Relaxed structures from a DFT study of Pd on Si's site in Si3N4 (P63/m)

They can include metastable forms and reference structures, such as a clean host or a free molecule. Learned potentials proposed many of the starting structures, and made any amorphous part.

A periodic cell (N96PdSi71, charge -2, net moment 2 μB), relaxed in DD-r2SCAN (24.8% exact exchange):
168
Lattice="0 -13.1054 0 11.3496 -6.5527 0 -3.7832 6.5527 11.5686" pbc="T T T"
Si 6.185 -7.693 0.644
N 8.579 -15.253 0.732
Si 5.363 -14.613 0.726
Si 9.986 -14.261 0.742
N 5.179 -12.901 0.718
N 1.357 -11.154 0.713
N 8.943 -11.145 0.743
Si -0.217 -10.452 0.722
Si 7.36 -10.434 0.74
N 0 -8.747 0.716
N 4.799 -8.743 0.698
N 7.576 -8.734 0.678
Si 1.583 -8.073 0.715
Si 9.154 -8.057 0.727
N 1.412 -6.352 0.717
N 9.003 -6.339 0.719
N 5.16 -4.459 0.67
Si 3.568 -3.859 0.71
N 1.032 -2.186 0.706
N 3.77 -2.154 0.726
Si 2.397 -1.139 0.717
N 6.218 -6.571 1.803
N 3.768 -10.948 2.123
N 2.398 -8.532 2.147
N 10.043 -8.474 2.148
Si 5.999 -4.98 2.11
N 10.333 -17.491 2.169
Si 7.786 -15.727 2.185
N 6.202 -15.038 2.175
N 2.353 -13.316 2.165
N 9.995 -13.322 2.175
Si 5.154 -11.951 2.166
Si 2.194 -11.597 2.16
Si 9.781 -11.612 2.179
N 6.563 -10.97 2.169
Si 3.996 -9.226 2.171
Si 1.395 -5.411 2.168
Si 8.916 -5.397 2.169
N 0.016 -4.379 2.165
N 2.787 -4.388 2.163
N 7.589 -4.308 2.184
Si 0.228 -2.671 2.156
N 8.587 -15.212 3.624
Si 5.364 -14.603 3.618
Si 10.007 -14.247 3.629
N 5.163 -12.895 3.616
N 8.944 -11.252 3.622
N 1.367 -11.147 3.608
Si 7.386 -10.464 3.617
Si -0.21 -10.447 3.613
N 7.754 -8.869 3.611
N 4.688 -8.831 3.617
N 0.015 -8.742 3.622
Si 1.611 -8.082 3.617
Si 9.19 -8.079 3.611
Pd 6.233 -7.486 3.615
N 1.43 -6.356 3.615
N 8.964 -6.345 3.615
N 5.182 -4.579 3.617
Si 3.602 -3.903 3.616
N 1.035 -2.197 3.607
N 3.788 -2.186 3.611
Si 2.408 -1.16 3.602
N 2.352 -0.211 5.038
Si 5.154 -11.952 5.067
Si 2.194 -11.598 5.056
N 6.562 -10.97 5.066
N 3.767 -10.949 5.105
Si 3.996 -9.228 5.063
N 2.398 -8.531 5.087
N -1.354 -6.769 5.085
Si 1.394 -5.411 5.062
Si 8.917 -5.396 5.061
Si -1.569 -5.06 5.065
Si 5.999 -4.979 5.126
N 0.015 -4.38 5.059
N 2.788 -4.391 5.068
N 7.59 -4.306 5.059
Si 0.226 -2.672 5.057
Si 7.787 -2.62 5.061
N -1.309 -1.923 5.074
N 6.203 -1.933 5.063
N -1.017 2.17 5.057
N 6.213 -6.571 5.426
N 8.58 -15.247 6.518
N 5.18 -12.902 6.515
N 1.357 -11.151 6.5
N 8.939 -11.15 6.502
Si -0.215 -10.449 6.504
Si 7.357 -10.434 6.495
N 0.001 -8.744 6.532
N 4.798 -8.743 6.537
N 7.574 -8.734 6.546
Si 1.585 -8.072 6.518
Si 9.152 -8.057 6.496
Si -1.362 -7.705 6.524
N 1.41 -6.352 6.514
N 9.003 -6.337 6.512
Si 3.57 -3.862 6.523
N 1.031 -2.193 6.505
N 3.77 -2.157 6.493
Si 5.363 -1.509 6.511
Si 2.395 -1.143 6.48
Si 6.183 -7.692 6.586
N 5.164 -4.457 6.566
Si -1.589 -5.041 7.949
N -0.005 -4.378 7.943
Si 0.203 -2.672 7.94
N -1.367 -1.961 7.948
N 2.36 -0.202 7.912
Si 2.193 1.513 7.944
Si 5.157 -11.955 7.954
N 3.777 -10.929 7.973
N 6.555 -10.944 7.951
Si 3.994 -9.221 7.969
N 2.414 -8.516 7.969
N -1.398 -6.756 7.964
Si 1.375 -5.404 7.955
Si 5.974 -5.05 7.969
N 2.766 -4.385 7.962
N 7.565 -4.372 7.958
Si 7.77 -2.664 7.951
N 6.204 -1.945 7.956
Si -2.409 1.149 7.951
N -1.02 2.177 7.955
N 6.133 -6.763 8.06
Si 2.394 -1.158 9.341
Si 7.351 -10.441 9.396
N -0.001 -8.73 9.411
N 4.794 -8.741 9.429
N 7.563 -8.737 9.42
Si 1.586 -8.062 9.409
Si -1.378 -7.702 9.403
N 1.402 -6.346 9.401
N -2.42 -4.59 9.393
N 5.153 -4.581 9.425
Si 3.576 -3.89 9.408
N 1.011 -2.19 9.375
N 3.78 -2.184 9.367
Si -2.203 -1.514 9.392
Si 5.364 -1.51 9.399
N -2.372 0.204 9.399
N 5.186 0.205 9.4
N 1.365 1.973 9.382
Si -0.209 2.667 9.395
N -2.769 4.383 9.395
Si 6.179 -7.71 9.455
N 2.347 -0.213 10.738
Si 5.154 -11.959 10.848
N 6.547 -10.937 10.84
N -1.418 -6.752 10.841
Si 1.376 -5.4 10.848
Si -1.588 -5.036 10.838
N -0.005 -4.375 10.823
N 7.566 -4.373 10.846
Si 0.211 -2.665 10.835
Si 7.774 -2.666 10.839
N -1.371 -1.967 10.833
N 6.204 -1.956 10.84
Si -2.407 1.149 10.843
Si 2.187 1.499 10.837
N -1.021 2.175 10.839
N 3.777 -10.932 10.858
Si 3.984 -9.226 10.866
N 2.419 -8.5 10.852
N 6.168 -6.756 10.885
Si 5.98 -5.041 10.863
N 2.775 -4.391 10.853

A periodic cell (N96PdSi71, net moment 2 μB), relaxed in r2SCAN:
168
Lattice="0 -13.173 0 11.4081 -6.5865 0 -3.8027 6.5865 11.6245" pbc="T T T"
N 8.626 -15.344 0.731
Si 5.388 -14.69 0.724
Si 10.037 -14.338 0.731
N 5.206 -12.967 0.724
N 1.368 -11.207 0.722
N 8.983 -11.187 0.743
Si -0.217 -10.512 0.728
Si 7.389 -10.487 0.747
N 0.003 -8.797 0.731
N 4.82 -8.805 0.69
Si 1.596 -8.114 0.723
Si 9.185 -8.095 0.737
Si 6.159 -7.717 0.663
N 1.415 -6.387 0.722
N 8.991 -6.374 0.728
N 5.183 -4.482 0.674
Si 3.571 -3.876 0.708
N 1.023 -2.183 0.72
N 3.786 -2.167 0.727
Si 2.407 -1.14 0.723
N 7.576 -8.75 0.783
N 5.96 -6.627 1.942
Si 5.98 -4.954 2.144
N 10.382 -17.611 2.188
Si 7.821 -15.818 2.187
N 6.229 -15.129 2.182
N 2.372 -13.375 2.178
N 10.031 -13.394 2.177
Si 5.173 -12.027 2.179
Si 2.205 -11.653 2.173
Si 9.838 -11.678 2.174
N 3.795 -10.991 2.157
N 6.598 -11.035 2.191
Si 4.024 -9.275 2.156
N 2.438 -8.562 2.17
N 10.07 -8.534 2.176
Si 1.399 -5.441 2.177
Si 8.953 -5.422 2.171
N 0.012 -4.401 2.179
N 2.791 -4.406 2.172
N 7.602 -4.358 2.188
Si 0.235 -2.69 2.174
Pd 6.462 -7.694 3.51
N 8.631 -15.32 3.636
Si 5.39 -14.689 3.637
Si 10.051 -14.33 3.638
N 5.195 -12.968 3.636
N 9.004 -11.307 3.639
N 1.376 -11.2 3.627
Si -0.211 -10.508 3.632
N 4.849 -8.872 3.608
N 0.014 -8.795 3.634
Si 1.613 -8.118 3.63
N 1.426 -6.39 3.63
N 8.89 -6.424 3.626
N 5.188 -4.556 3.639
Si 3.59 -3.901 3.634
N 1.036 -2.194 3.629
N 3.798 -2.185 3.632
Si 2.421 -1.149 3.627
Si 7.417 -10.643 3.657
Si 9.301 -8.126 3.659
N 7.82 -8.987 3.775
Si 5.168 -12.033 5.098
Si 2.211 -11.649 5.079
N 6.597 -11.059 5.109
N 3.802 -10.98 5.095
Si 4.047 -9.261 5.088
N 2.451 -8.557 5.085
N -1.372 -6.81 5.101
Si 1.399 -5.444 5.086
Si 8.944 -5.428 5.098
Si -1.564 -5.095 5.102
Si 6.007 -5.005 5.113
N 0.016 -4.401 5.085
N 2.79 -4.409 5.091
N 7.609 -4.349 5.08
Si 0.253 -2.692 5.095
Si 7.823 -2.642 5.089
N -1.296 -1.923 5.118
N 6.235 -1.948 5.09
N 2.382 -0.201 5.076
N -1.028 2.142 5.071
N 6.17 -6.672 5.275
N 8.628 -15.339 6.548
N 1.371 -11.205 6.527
N 8.991 -11.202 6.535
Si -0.216 -10.514 6.529
Si 7.4 -10.5 6.543
N 0.009 -8.799 6.535
N 7.611 -8.779 6.55
Si 1.604 -8.116 6.536
Si 9.203 -8.1 6.549
N 1.418 -6.39 6.541
N 9.008 -6.378 6.544
N 1.046 -2.196 6.545
N 3.798 -2.182 6.537
Si 5.391 -1.52 6.547
Si 2.422 -1.146 6.528
N 5.191 -12.974 6.551
N 4.839 -8.786 6.555
Si -1.365 -7.753 6.551
Si 6.217 -7.729 6.578
N 5.182 -4.538 6.573
Si 3.584 -3.894 6.552
Si 5.18 -12.019 7.996
N 3.799 -10.981 7.997
N 6.588 -11.003 7.994
Si 4.016 -9.266 7.999
N 2.432 -8.559 7.995
N -1.403 -6.794 7.996
N 6.18 -6.787 8.04
Si 1.384 -5.435 7.992
Si -1.591 -5.07 7.993
Si 6.006 -5.063 8.006
N -0.001 -4.397 7.985
N 2.78 -4.408 8.001
N 7.601 -4.388 7.997
Si 0.212 -2.683 7.985
Si 7.811 -2.672 7.995
N -1.37 -1.968 7.995
N 6.23 -1.962 8.001
N 2.381 -0.199 7.972
Si -2.429 1.157 7.995
Si 2.206 1.525 7.98
N -1.027 2.177 7.984
Si 7.39 -10.499 9.447
N -0.004 -8.776 9.445
Si 1.593 -8.104 9.444
Si -1.387 -7.741 9.448
N 1.414 -6.379 9.446
N -2.433 -4.615 9.441
N 1.017 -2.188 9.431
Si -2.216 -1.52 9.444
Si 2.408 -1.152 9.414
N -2.396 0.205 9.445
N 5.205 0.207 9.449
N 1.369 1.988 9.422
Si -0.217 2.681 9.434
N -2.792 4.413 9.449
N 4.821 -8.77 9.457
N 7.6 -8.782 9.454
Si 6.217 -7.741 9.47
N 5.173 -4.607 9.463
Si 3.588 -3.908 9.456
N 3.794 -2.19 9.453
Si 5.388 -1.516 9.451
N 2.359 -0.189 10.839
Si 5.173 -12.014 10.896
N 3.797 -10.974 10.899
N 6.581 -11.004 10.9
Si 4.007 -9.258 10.905
N 2.429 -8.543 10.899
N -1.427 -6.788 10.895
N 6.195 -6.79 10.918
Si 1.382 -5.431 10.899
Si -1.6 -5.067 10.892
Si 6.007 -5.065 10.909
N -0.008 -4.403 10.881
N 2.784 -4.402 10.914
N 7.599 -4.391 10.903
Si 0.2 -2.691 10.875
Si 7.807 -2.675 10.899
N -1.379 -1.978 10.89
N 6.218 -1.967 10.91
Si -2.426 1.155 10.896
Si 2.199 1.542 10.877
N -1.031 2.185 10.887

A periodic cell (N96PdSi71, charge -1, net moment 3 μB), relaxed in r2SCAN:
168
Lattice="0 -13.173 0 11.4081 -6.5865 0 -3.8027 6.5865 11.6245" pbc="T T T"
N 8.622 -15.339 0.734
Si 5.373 -14.711 0.742
Si 10.032 -14.326 0.738
N 1.361 -11.211 0.735
N 9.005 -11.19 0.749
Si -0.21 -10.485 0.743
N 0.008 -8.777 0.748
N 4.808 -8.761 0.728
N 7.593 -8.792 0.728
Si 1.599 -8.107 0.725
Si 9.186 -8.111 0.717
Si 6.214 -7.745 0.72
N 1.419 -6.386 0.721
N 9.008 -6.377 0.72
N 5.187 -4.584 0.732
Si 3.589 -3.922 0.713
N 1.021 -2.179 0.734
N 3.786 -2.213 0.72
Si 2.418 -1.158 0.731
N 5.104 -13.015 0.775
Si 7.394 -10.531 0.781
N 10.385 -17.584 2.187
Si 7.813 -15.847 2.183
N 6.227 -15.148 2.19
N 2.379 -13.382 2.185
N 10.002 -13.378 2.193
Si 5.181 -12.029 2.196
Si 2.211 -11.658 2.18
Si 9.823 -11.651 2.194
N 3.801 -10.98 2.186
N 6.594 -11.024 2.247
Si 4.012 -9.266 2.18
N 2.426 -8.565 2.18
N 10.03 -8.556 2.174
N 6.194 -6.793 2.174
Si 1.382 -5.438 2.173
Si 8.986 -5.436 2.178
Si 6.02 -5.066 2.173
N 0.007 -4.393 2.196
N 2.788 -4.427 2.156
N 7.611 -4.392 2.174
Si 0.208 -2.676 2.18
N 8.62 -15.348 3.636
Si 5.389 -14.696 3.644
Si 10.023 -14.329 3.64
N 1.375 -11.203 3.63
Si -0.211 -10.503 3.636
N -0.005 -8.787 3.642
N 4.819 -8.76 3.632
N 7.604 -8.788 3.637
Si 1.587 -8.111 3.628
Si 9.196 -8.113 3.629
Si 6.225 -7.744 3.627
N 1.399 -6.391 3.617
N 9.013 -6.388 3.628
N 5.189 -4.612 3.619
Si 3.598 -3.923 3.599
N 1.015 -2.177 3.633
N 3.799 -2.202 3.621
Si 2.418 -1.16 3.634
N 5.199 -12.975 3.656
N 8.991 -11.198 3.652
Si 7.4 -10.508 3.666
N 2.793 -4.438 5.019
Si 5.182 -12.021 5.1
Si 2.213 -11.653 5.081
N 3.804 -10.977 5.087
N 6.583 -10.999 5.11
Si 4.012 -9.26 5.084
N 2.424 -8.565 5.08
N -1.423 -6.795 5.09
N 6.203 -6.793 5.075
Si 1.381 -5.443 5.075
Si 8.985 -5.437 5.08
Si -1.587 -5.07 5.099
Si 6.02 -5.066 5.076
N 0.003 -4.394 5.092
N 7.612 -4.393 5.068
Si 0.211 -2.681 5.085
Si 7.811 -2.675 5.089
N -1.374 -1.975 5.081
N 6.226 -1.969 5.097
N 2.386 -0.206 5.085
N -1.017 2.162 5.082
N 8.626 -15.353 6.535
N 1.381 -11.171 6.522
N 8.969 -11.209 6.544
Si -0.216 -10.508 6.533
Si 7.398 -10.486 6.545
N -0.018 -8.801 6.541
N 4.82 -8.752 6.533
N 7.615 -8.777 6.527
Si 1.57 -8.125 6.527
Si 9.206 -8.107 6.536
Si -1.385 -7.744 6.541
Si 6.231 -7.74 6.53
N 1.303 -6.429 6.496
N 9.026 -6.385 6.532
N 5.202 -4.604 6.52
Si 3.592 -3.943 6.485
N 1.006 -2.174 6.537
N 3.79 -2.205 6.535
Si 2.41 -1.158 6.541
N 5.201 -12.963 6.558
Si 5.382 -1.523 6.555
N 2.679 -4.537 7.738
Si 5.195 -11.983 7.992
N 3.804 -10.956 7.989
N 6.58 -10.95 7.99
Si 4.01 -9.236 7.991
N 2.419 -8.545 7.987
N -1.431 -6.799 7.996
N 6.22 -6.8 7.973
Si 1.319 -5.469 7.955
Si -1.624 -5.075 8.003
Si 6.031 -5.069 7.986
N -0.046 -4.401 8.005
N 7.632 -4.391 7.955
Si 0.211 -2.696 7.99
Si 7.82 -2.681 7.989
N -1.371 -1.97 7.993
N 6.253 -1.944 7.994
N 2.319 -0.164 7.966
Si -2.413 1.152 7.984
Si 2.208 1.555 7.978
N -1.002 2.157 7.989
N -0.006 -8.783 9.444
N 7.606 -8.769 9.449
N 4.816 -8.735 9.446
Si 1.582 -8.094 9.446
Si -1.389 -7.747 9.448
Si 6.227 -7.718 9.446
N 1.36 -6.383 9.447
N 5.319 -4.655 9.447
Pd 3.463 -3.809 9.446
N 1.033 -2.187 9.445
N 3.837 -1.885 9.443
Si -2.209 -1.517 9.443
Si 5.453 -1.437 9.448
Si 2.373 -1.065 9.443
N -2.39 0.206 9.44
N 1.389 2.005 9.44
Si -0.207 2.676 9.438
N -2.78 4.395 9.447
Si 7.38 -10.477 9.454
N -2.468 -4.633 9.451
N 5.313 0.289 9.451
Si 5.196 -11.983 10.909
N 3.805 -10.956 10.899
N 6.58 -10.95 10.92
Si 4.01 -9.237 10.901
N 2.42 -8.543 10.906
N -1.431 -6.799 10.901
N 6.22 -6.8 10.92
Si 1.318 -5.469 10.94
Si -1.625 -5.075 10.899
Si 6.031 -5.069 10.907
N -0.047 -4.401 10.894
N 7.633 -4.391 10.934
Si 0.21 -2.696 10.9
Si 7.82 -2.68 10.905
N -1.372 -1.971 10.894
N 6.253 -1.944 10.901
N 2.32 -0.165 10.92
Si -2.413 1.152 10.895
Si 2.209 1.555 10.903
N -1.002 2.157 10.885
N 2.679 -4.539 11.153

A periodic cell (N96PdSi71, charge -2, net moment 2 μB), relaxed in r2SCAN:
168
Lattice="0 -13.173 0 11.4081 -6.5865 0 -3.8027 6.5865 11.6245" pbc="T T T"
Si 6.217 -7.735 0.649
N 8.623 -15.331 0.736
Si 5.391 -14.688 0.73
Si 10.037 -14.334 0.745
N 5.206 -12.968 0.721
N 1.364 -11.211 0.717
N 8.988 -11.203 0.746
Si -0.218 -10.505 0.725
Si 7.398 -10.488 0.744
N 0 -8.791 0.72
N 4.823 -8.788 0.701
N 7.616 -8.78 0.683
Si 1.592 -8.114 0.719
Si 9.202 -8.099 0.73
N 1.42 -6.384 0.72
N 9.049 -6.372 0.722
N 5.186 -4.484 0.676
Si 3.588 -3.88 0.713
N 1.037 -2.197 0.709
N 3.79 -2.166 0.729
Si 2.409 -1.145 0.721
N 6.247 -6.606 1.812
N 3.787 -11.003 2.134
Si 6.029 -5.008 2.125
N 10.386 -17.58 2.18
Si 7.826 -15.809 2.196
N 6.235 -15.115 2.185
N 2.364 -13.384 2.175
N 10.046 -13.389 2.186
Si 5.18 -12.013 2.176
Si 2.206 -11.657 2.17
Si 9.831 -11.671 2.189
N 6.596 -11.028 2.179
Si 4.018 -9.273 2.181
N 2.413 -8.573 2.158
N 10.095 -8.517 2.158
Si 1.402 -5.438 2.178
Si 8.963 -5.425 2.18
N 0.015 -4.401 2.176
N 2.8 -4.411 2.174
N 7.627 -4.331 2.195
Si 0.228 -2.684 2.167
N 8.631 -15.29 3.641
Si 5.391 -14.679 3.636
Si 10.059 -14.32 3.647
N 5.19 -12.961 3.634
N 8.989 -11.308 3.639
N 1.373 -11.204 3.625
Si -0.211 -10.5 3.63
Si 7.422 -10.518 3.635
N 4.719 -8.882 3.635
N 7.794 -8.914 3.628
N 0.015 -8.786 3.639
Si 1.62 -8.122 3.634
Si 9.238 -8.118 3.629
Pd 6.264 -7.519 3.632
N 1.437 -6.389 3.633
N 9.015 -6.377 3.633
N 5.206 -4.597 3.635
Si 3.618 -3.921 3.633
N 1.04 -2.207 3.624
N 3.806 -2.195 3.628
Si 2.419 -1.164 3.62
Si 5.18 -12.014 5.092
Si 2.205 -11.657 5.081
N 3.787 -11.005 5.129
N 6.595 -11.027 5.09
Si 4.018 -9.275 5.088
N 2.413 -8.573 5.111
N -1.363 -6.803 5.109
Si 1.401 -5.438 5.087
Si 8.964 -5.423 5.085
Si -1.578 -5.086 5.089
Si 6.029 -5.007 5.146
N 0.014 -4.402 5.084
N 2.801 -4.413 5.093
N 7.628 -4.33 5.083
Si 0.227 -2.686 5.081
Si 7.827 -2.634 5.086
N -1.315 -1.931 5.099
N 6.235 -1.942 5.087
N 2.363 -0.211 5.063
N -1.023 2.182 5.082
N 6.24 -6.606 5.452
N 8.624 -15.325 6.549
N 5.207 -12.969 6.546
N 1.363 -11.208 6.532
N 8.984 -11.208 6.533
Si -0.216 -10.502 6.535
Si 7.395 -10.488 6.526
Si 1.594 -8.112 6.55
Si 9.199 -8.098 6.527
N 1.418 -6.384 6.545
N 9.049 -6.37 6.543
N 1.036 -2.203 6.536
N 3.79 -2.169 6.524
Si 5.39 -1.517 6.542
Si 2.407 -1.149 6.512
N 0.001 -8.788 6.563
N 4.823 -8.79 6.569
N 7.613 -8.78 6.576
Si -1.369 -7.745 6.555
Si 6.215 -7.734 6.616
N 5.19 -4.482 6.596
Si 3.589 -3.882 6.554
Si 5.184 -12.017 7.993
N 3.796 -10.986 8.012
N 6.589 -11.001 7.989
Si 4.015 -9.269 8.008
N 2.427 -8.559 8.008
N -1.405 -6.79 8.002
Si 1.383 -5.431 7.993
Si -1.597 -5.067 7.987
Si 6.005 -5.077 8.006
N -0.005 -4.4 7.981
N 2.78 -4.409 8.001
N 7.604 -4.395 7.997
Si 0.204 -2.685 7.979
Si 7.811 -2.678 7.989
N -1.373 -1.971 7.987
N 6.236 -1.955 7.994
N 2.372 -0.203 7.95
Si -2.421 1.155 7.989
Si 2.204 1.52 7.983
N -1.026 2.187 7.993
N 6.165 -6.798 8.098
Si 7.388 -10.495 9.441
Si -1.385 -7.742 9.448
N 1.41 -6.379 9.447
N -2.434 -4.614 9.438
N 1.017 -2.201 9.421
N 3.8 -2.195 9.413
Si -2.214 -1.522 9.437
Si 5.392 -1.518 9.444
Si 2.407 -1.164 9.387
N -2.384 0.205 9.444
N 5.214 0.206 9.445
N 1.371 1.982 9.428
Si -0.209 2.68 9.441
N -2.783 4.406 9.44
N -0.001 -8.775 9.457
N 4.819 -8.786 9.475
N 7.602 -8.782 9.465
Si 1.594 -8.103 9.454
Si 6.211 -7.749 9.5
N 5.18 -4.606 9.47
Si 3.595 -3.911 9.454
N 2.36 -0.215 10.791
Si 5.181 -12.021 10.9
N 3.796 -10.988 10.911
N 6.581 -10.994 10.893
Si 4.005 -9.274 10.919
N 2.432 -8.543 10.905
N -1.426 -6.787 10.893
N 6.199 -6.79 10.938
Si 1.384 -5.428 10.901
Si -1.596 -5.062 10.891
Si 6.011 -5.067 10.916
N -0.005 -4.397 10.875
N 2.789 -4.415 10.906
N 7.605 -4.395 10.898
Si 0.212 -2.679 10.887
Si 7.814 -2.679 10.891
N -1.377 -1.977 10.886
N 6.236 -1.966 10.892
Si -2.419 1.155 10.895
Si 2.199 1.506 10.891
N -1.026 2.186 10.891
